Relaxed structures from a DFT study of CuCl adsorbed on Cu(111)

They can include metastable forms and reference structures, such as a clean host or a free molecule. Learned potentials proposed many of the starting structures, and made any amorphous part.

A slab (ClCu65), relaxed in rev-vdW-DF2 with the first 32 atoms held:
66
Lattice="10.2041 0 0 -5.102 8.837 0 0 0 22.5" pbc="T T F"
Cu 1.276 0.736 6
Cu 3.826 0.736 6
Cu 6.378 0.736 6
Cu 8.929 0.736 6
Cu 0 2.946 6
Cu 2.551 2.946 6
Cu 5.102 2.946 6
Cu 7.653 2.946 6
Cu -1.276 5.155 6
Cu 1.275 5.155 6
Cu 3.826 5.155 6
Cu 6.378 5.155 6
Cu -2.551 7.364 6
Cu 0 7.364 6
Cu 2.551 7.364 6
Cu 5.102 7.364 6
Cu 0 0 8.083
Cu 2.551 0 8.083
Cu 5.102 0 8.083
Cu 7.653 0 8.083
Cu -1.276 2.209 8.083
Cu 1.275 2.209 8.083
Cu 3.826 2.209 8.083
Cu 6.378 2.209 8.083
Cu -2.551 4.418 8.083
Cu 0 4.418 8.083
Cu 2.551 4.418 8.083
Cu 5.102 4.418 8.083
Cu -3.827 6.628 8.083
Cu -1.276 6.628 8.083
Cu 1.276 6.628 8.083
Cu 3.826 6.628 8.083
Cu -0.03 1.503 10.149
Cu 2.53 1.499 10.132
Cu 5.071 1.495 10.144
Cu 7.615 1.495 10.132
Cu 3.795 3.709 10.142
Cu 6.346 3.71 10.147
Cu -3.86 8.105 10.131
Cu 3.8 8.105 10.134
Cu -1.287 3.684 10.191
Cu 1.225 3.686 10.19
Cu -2.582 5.906 10.155
Cu -0.03 5.904 10.154
Cu 2.519 5.908 10.156
Cu 5.068 5.917 10.162
Cu -1.311 8.115 10.158
Cu 1.247 8.114 10.159
Cu 1.31 0.745 12.121
Cu 8.824 0.745 12.126
Cu 3.81 0.759 12.205
Cu 6.321 0.758 12.208
Cu 2.541 2.976 12.201
Cu 5.063 2.975 12.212
Cu 7.588 2.973 12.198
Cu -1.316 5.185 12.213
Cu 1.243 5.185 12.214
Cu 3.792 5.18 12.216
Cu 6.336 5.183 12.214
Cu -2.593 7.383 12.235
Cu -0.037 7.382 12.216
Cu 2.519 7.382 12.233
Cu 5.065 7.395 12.274
Cu -0.032 2.951 12.373
Cu -0.031 0.294 14.029
Cl -0.052 2.399 14.711

A slab (ClCu65), relaxed in rev-vdW-DF2 with the first 32 atoms held:
66
Lattice="10.2041 0 0 -5.102 8.837 0 0 0 22.5" pbc="T T F"
Cu 1.276 0.736 6
Cu 3.826 0.736 6
Cu 6.378 0.736 6
Cu 8.929 0.736 6
Cu 0 2.946 6
Cu 2.551 2.946 6
Cu 5.102 2.946 6
Cu 7.653 2.946 6
Cu -1.276 5.155 6
Cu 1.275 5.155 6
Cu 3.826 5.155 6
Cu 6.378 5.155 6
Cu -2.551 7.364 6
Cu 0 7.364 6
Cu 2.551 7.364 6
Cu 5.102 7.364 6
Cu 0 0 8.083
Cu 2.551 0 8.083
Cu 5.102 0 8.083
Cu 7.653 0 8.083
Cu -1.276 2.209 8.083
Cu 1.275 2.209 8.083
Cu 3.826 2.209 8.083
Cu 6.378 2.209 8.083
Cu -2.551 4.418 8.083
Cu 0 4.418 8.083
Cu 2.551 4.418 8.083
Cu 5.102 4.418 8.083
Cu -3.827 6.628 8.083
Cu -1.276 6.628 8.083
Cu 1.276 6.628 8.083
Cu 3.826 6.628 8.083
Cu -1.302 3.687 10.134
Cu 1.242 3.687 10.131
Cu -2.59 5.913 10.132
Cu -0.03 5.921 10.149
Cu 2.53 5.917 10.132
Cu 5.071 5.913 10.144
Cu -3.859 8.128 10.146
Cu 3.795 8.127 10.142
Cu -0.034 1.499 10.162
Cu 2.52 1.488 10.155
Cu 5.072 1.486 10.154
Cu 7.621 1.49 10.157
Cu 3.791 3.697 10.158
Cu 6.349 3.695 10.159
Cu -1.287 8.103 10.191
Cu 1.225 8.104 10.19
Cu -1.38 5.163 12.125
Cu 1.31 5.163 12.122
Cu 1.234 0.765 12.214
Cu 3.786 0.767 12.212
Cu 6.345 0.766 12.214
Cu 8.894 0.761 12.216
Cu 2.509 2.964 12.235
Cu 5.065 2.964 12.216
Cu 7.621 2.963 12.233
Cu 3.81 5.177 12.205
Cu 6.321 5.176 12.208
Cu -2.616 7.391 12.197
Cu 2.541 7.394 12.201
Cu 5.063 7.393 12.212
Cu -0.037 2.975 12.273
Cu -0.033 7.369 12.372
Cu -0.033 4.71 14.027
Cl -0.061 6.815 14.708

A slab (ClCu65), relaxed in rev-vdW-DF2 with the first 32 atoms held:
66
Lattice="10.2041 0 0 -5.102 8.837 0 0 0 22.5" pbc="T T F"
Cu 1.276 0.736 6
Cu 3.826 0.736 6
Cu 6.378 0.736 6
Cu 8.929 0.736 6
Cu 0 2.946 6
Cu 2.551 2.946 6
Cu 5.102 2.946 6
Cu 7.653 2.946 6
Cu -1.276 5.155 6
Cu 1.275 5.155 6
Cu 3.826 5.155 6
Cu 6.378 5.155 6
Cu -2.551 7.364 6
Cu 0 7.364 6
Cu 2.551 7.364 6
Cu 5.102 7.364 6
Cu 0 0 8.083
Cu 2.551 0 8.083
Cu 5.102 0 8.083
Cu 7.653 0 8.083
Cu -1.276 2.209 8.083
Cu 1.275 2.209 8.083
Cu 3.826 2.209 8.083
Cu 6.378 2.209 8.083
Cu -2.551 4.418 8.083
Cu 0 4.418 8.083
Cu 2.551 4.418 8.083
Cu 5.102 4.418 8.083
Cu -3.827 6.628 8.083
Cu -1.276 6.628 8.083
Cu 1.276 6.628 8.083
Cu 3.826 6.628 8.083
Cu 2.51 1.484 10.149
Cu 5.081 1.499 10.131
Cu -1.315 3.696 10.146
Cu 1.237 3.704 10.132
Cu 3.809 3.703 10.134
Cu -2.59 5.905 10.142
Cu -0.035 5.907 10.144
Cu -1.309 8.106 10.131
Cu -0.008 1.482 10.191
Cu 7.625 1.492 10.155
Cu 6.337 3.699 10.162
Cu 2.525 5.909 10.159
Cu 5.072 5.91 10.156
Cu -3.855 8.142 10.19
Cu 1.245 8.124 10.158
Cu 3.8 8.12 10.154
Cu 3.836 0.702 12.121
Cu 2.491 3.032 12.126
Cu 6.34 0.763 12.235
Cu 8.882 0.756 12.213
Cu -0.056 2.988 12.197
Cu 7.607 2.967 12.214
Cu -1.321 5.174 12.212
Cu 1.228 5.193 12.208
Cu 3.795 5.174 12.233
Cu 6.339 5.173 12.215
Cu -2.582 7.358 12.201
Cu -0.027 7.367 12.205
Cu 2.517 7.387 12.216
Cu 5.06 7.377 12.214
Cu 5.057 2.962 12.275
Cu 1.255 0.763 12.371
Cu 3.555 2.089 14.028
Cl 1.717 1.062 14.708

A slab (ClCu65), relaxed in rev-vdW-DF2 with the first 32 atoms held:
66
Lattice="10.2041 0 0 -5.102 8.837 0 0 0 22.5" pbc="T T F"
Cu 1.276 0.736 6
Cu 3.826 0.736 6
Cu 6.378 0.736 6
Cu 8.929 0.736 6
Cu 0 2.946 6
Cu 2.551 2.946 6
Cu 5.102 2.946 6
Cu 7.653 2.946 6
Cu -1.276 5.155 6
Cu 1.275 5.155 6
Cu 3.826 5.155 6
Cu 6.378 5.155 6
Cu -2.551 7.364 6
Cu 0 7.364 6
Cu 2.551 7.364 6
Cu 5.102 7.364 6
Cu 0 0 8.083
Cu 2.551 0 8.083
Cu 5.102 0 8.083
Cu 7.653 0 8.083
Cu -1.276 2.209 8.083
Cu 1.275 2.209 8.083
Cu 3.826 2.209 8.083
Cu 6.378 2.209 8.083
Cu -2.551 4.418 8.083
Cu 0 4.418 8.083
Cu 2.551 4.418 8.083
Cu 5.102 4.418 8.083
Cu -3.827 6.628 8.083
Cu -1.276 6.628 8.083
Cu 1.276 6.628 8.083
Cu 3.826 6.628 8.083
Cu 2.509 1.499 10.125
Cu 1.239 3.697 10.143
Cu 3.798 3.698 10.148
Cu 6.35 3.703 10.15
Cu -0.03 5.893 10.127
Cu 2.521 5.91 10.15
Cu -1.306 8.117 10.123
Cu -0.033 1.487 10.155
Cu 5.089 1.486 10.167
Cu 7.6 1.48 10.194
Cu -1.312 3.701 10.156
Cu -2.581 5.918 10.164
Cu 5.077 5.912 10.153
Cu -3.843 8.116 10.161
Cu 1.249 8.137 10.166
Cu 3.801 8.121 10.151
Cu 3.74 0.797 12.123
Cu -0.027 7.32 12.125
Cu 1.236 0.759 12.236
Cu 8.903 0.753 12.212
Cu -0.04 2.965 12.211
Cu 2.507 2.979 12.198
Cu 5.066 2.993 12.2
Cu 7.616 2.98 12.213
Cu -1.314 5.172 12.236
Cu 1.247 5.16 12.201
Cu 3.796 5.176 12.217
Cu 6.344 5.184 12.216
Cu 2.538 7.37 12.196
Cu 5.08 7.384 12.212
Cu -2.575 7.39 12.295
Cu 6.329 0.75 12.369
Cu -1.048 8.275 14.043
Cl 5.881 0.495 14.712

A slab (ClCu65), relaxed in rev-vdW-DF2 with the first 32 atoms held:
66
Lattice="10.2041 0 0 -5.102 8.837 0 0 0 22.5" pbc="T T F"
Cu 1.276 0.736 6
Cu 3.826 0.736 6
Cu 6.378 0.736 6
Cu 8.929 0.736 6
Cu 0 2.946 6
Cu 2.551 2.946 6
Cu 5.102 2.946 6
Cu 7.653 2.946 6
Cu -1.276 5.155 6
Cu 1.275 5.155 6
Cu 3.826 5.155 6
Cu 6.378 5.155 6
Cu -2.551 7.364 6
Cu 0 7.364 6
Cu 2.551 7.364 6
Cu 5.102 7.364 6
Cu 0 0 8.083
Cu 2.551 0 8.083
Cu 5.102 0 8.083
Cu 7.653 0 8.083
Cu -1.276 2.209 8.083
Cu 1.275 2.209 8.083
Cu 3.826 2.209 8.083
Cu 6.378 2.209 8.083
Cu -2.551 4.418 8.083
Cu 0 4.418 8.083
Cu 2.551 4.418 8.083
Cu 5.102 4.418 8.083
Cu -3.827 6.628 8.083
Cu -1.276 6.628 8.083
Cu 1.276 6.628 8.083
Cu 3.826 6.628 8.083
Cu -0.034 1.491 10.149
Cu -1.309 3.699 10.14
Cu 1.246 3.699 10.139
Cu -2.582 5.909 10.146
Cu -0.032 5.912 10.14
Cu 2.519 5.911 10.149
Cu 5.07 5.91 10.148
Cu -3.859 8.119 10.148
Cu 3.794 8.119 10.145
Cu 2.518 1.494 10.157
Cu 5.071 1.491 10.151
Cu 7.622 1.495 10.157
Cu 3.792 3.7 10.157
Cu 6.349 3.699 10.158
Cu -1.304 8.117 10.158
Cu 1.241 8.117 10.157
Cu 1.237 0.753 12.206
Cu 3.79 0.759 12.213
Cu 6.34 0.759 12.216
Cu 8.887 0.752 12.208
Cu -0.039 2.949 12.2
Cu 2.506 2.972 12.226
Cu 5.064 2.966 12.213
Cu 7.621 2.972 12.229
Cu -1.332 5.187 12.2
Cu 1.253 5.187 12.199
Cu 3.793 5.18 12.206
Cu 6.333 5.179 12.207
Cu -2.594 7.39 12.207
Cu -0.038 7.379 12.228
Cu 2.516 7.393 12.208
Cu 5.062 7.387 12.208
Cu -0.039 4.445 14.089
Cl 0.047 4.422 16.163
